Relaxed surfaces of BaThAlGa3N6 (P1)

Miller indices refer to the conventional cell with roughly a = 5.9 Å, b = 6.0 Å, c = 5.5 Å, alpha = 89.7°, beta = 90.5°, gamma = 60.4°. A slab's termination, or an adsorbate's site, needn't be the most stable one. Unless it was free, the lattice is the bulk crystal's, which may come from another functional.

A (100) slab (2 Al, 2 Ba, 6 Ga, 12 N and 2 Th atoms), relaxed in r2SCAN with the first 9 atoms held:
24
Lattice="5.4639 0 0 -0.0275 5.9535 0 0 0 24.9375" pbc="T T F"
Ga 2.666 1.14 11.574
N 4.465 1.809 11.558
N 2.544 5.101 11.82
Ba 5.299 5.142 11.866
N 1.793 2.163 13.072
Ga 5.285 2.121 13.264
Ga 2.629 3.914 13.444
N 4.431 3.63 14.037
N 4.883 0.679 14.493
N 1.826 5.059 8.09
Ga 0.006 5.109 8.365
Ga 2.666 0.679 8.552
N 4.489 0.67 8.739
N 4.915 3.668 9.383
N 1.721 1.66 9.895
Al 5.3 1.922 9.87
Th 2.676 3.816 9.86
Th 2.631 0.891 14.97
N 1.657 4.659 15.036
Al 5.232 4.888 15.156
Ga 2.845 3.889 16.42
N 2.486 2.121 16.838
N 4.258 5.05 16.754
Ba 5.133 1.505 17.456

A (110) slab (2 Al, 2 Ba, 6 Ga, 12 N and 2 Th atoms), relaxed in r2SCAN with the first 10 atoms held:
24
Lattice="5.4639 0 0 -0.0805 5.9884 0 0 0 24.2545" pbc="T T F"
N 1.801 3.742 9.894
N 4.539 2.321 10.3
N 4.493 5.251 10.623
N 1.901 0.748 11.08
Ga 5.393 0.893 11.213
Ga 2.694 4.928 11.208
Ba 5.354 4.195 13.041
N 4.991 1.227 13.079
Th 2.751 1.758 13.068
N 2.599 4.135 13.054
Ba 5.379 1.481 7.704
N 4.943 4.257 7.862
N 2.668 0.983 8.031
Th 2.787 4.775 8.031
Al 5.36 3.914 9.703
Ga 2.742 1.902 9.754
Al 5.372 0.828 14.962
Ga 2.66 4.954 15.018
N 1.814 0.719 15.065
N 4.505 5.207 15.403
N 4.464 2.153 15.9
Ga 2.642 2.074 16.133
N 1.725 3.677 16.097
Ga 5.35 3.764 16.157

A (010) slab (2 Al, 2 Ba, 6 Ga, 12 N and 2 Th atoms), relaxed in r2SCAN with the first 9 atoms held:
24
Lattice="5.4639 0 0 -0.053 5.9461 0 0 0 24.9667" pbc="T T F"
N 5.044 3.594 10.485
N 4.626 0.484 10.95
Ga 2.827 0.828 11.524
Al -0.026 4.975 11.681
N 1.881 5.042 11.889
Ba 0.024 2.045 13.078
N 2.733 2.025 13.136
N 4.62 4.679 13.322
Ga 2.818 4.023 13.367
Ba 5.291 4.375 7.486
N 4.456 1.953 8.111
N 2.625 4.983 8.11
Ga 3.037 0.809 8.498
Ga 5.431 1.788 9.779
N 1.916 1.587 9.919
Th 2.794 3.787 9.997
Th 2.865 0.769 15.116
N 1.931 4.548 15.068
Ga -0.021 4.784 15.078
N 5.094 0.633 15.618
N 4.642 3.488 16.272
Ga 2.821 3.556 16.432
Al 0.192 2.031 16.585
N 1.956 2.005 16.865

A (1-10) slab (4 Al, 4 Ba, 12 Ga, 24 N and 4 Th atoms), relaxed in r2SCAN with the first 24 atoms held:
48
Lattice="5.4639 0 0 0.0255 10.2829 0 0 0 26.3562" pbc="T T F"
N 1.826 3.153 10.894
N 1.899 7.108 10.896
Al 5.383 3.315 11.04
Ga 5.391 6.975 11.041
N 2.65 10.276 11.291
Ba 5.38 0.006 11.352
N 4.989 5.11 11.378
Th 2.749 5.122 11.909
Ga 2.719 1.84 12.081
Ga 2.735 8.434 12.098
N 4.518 2.426 12.404
N 4.537 7.89 12.468
N 1.846 1.971 13.89
N 1.798 8.299 13.888
Ga 5.338 1.838 14.035
Al 5.356 8.461 14.034
N 2.597 5.139 14.285
Ba 5.352 5.152 14.346
N 4.962 10.256 14.372
Th 2.722 10.268 14.903
Ga 2.682 3.297 15.092
Ga 2.692 6.986 15.076
N 4.491 7.572 15.398
N 4.484 2.753 15.462
N 1.975 1.941 8.023
N 1.926 8.298 8.034
Ba 5.377 5.123 8.091
Ga 0.193 1.72 8.34
Al 0.201 8.551 8.344
N 5.101 10.247 8.35
N 2.575 5.123 8.673
Th 2.838 10.245 8.781
Ga 2.738 3.323 9.124
Ga 2.743 6.927 9.103
N 4.598 7.504 9.321
N 4.599 2.785 9.404
N 1.758 3.233 16.938
Al 5.336 3.35 17.03
N 1.917 7.024 16.971
Ga 5.412 7.049 17.049
N 4.897 5.171 17.176
N 2.546 0.019 17.346
Ga 2.943 1.866 17.591
Ga 3.041 8.432 17.628
Th 3.001 5.025 18.056
Ba 0.009 0.065 18.483
N 4.273 2.777 18.482
N 4.569 7.957 18.535
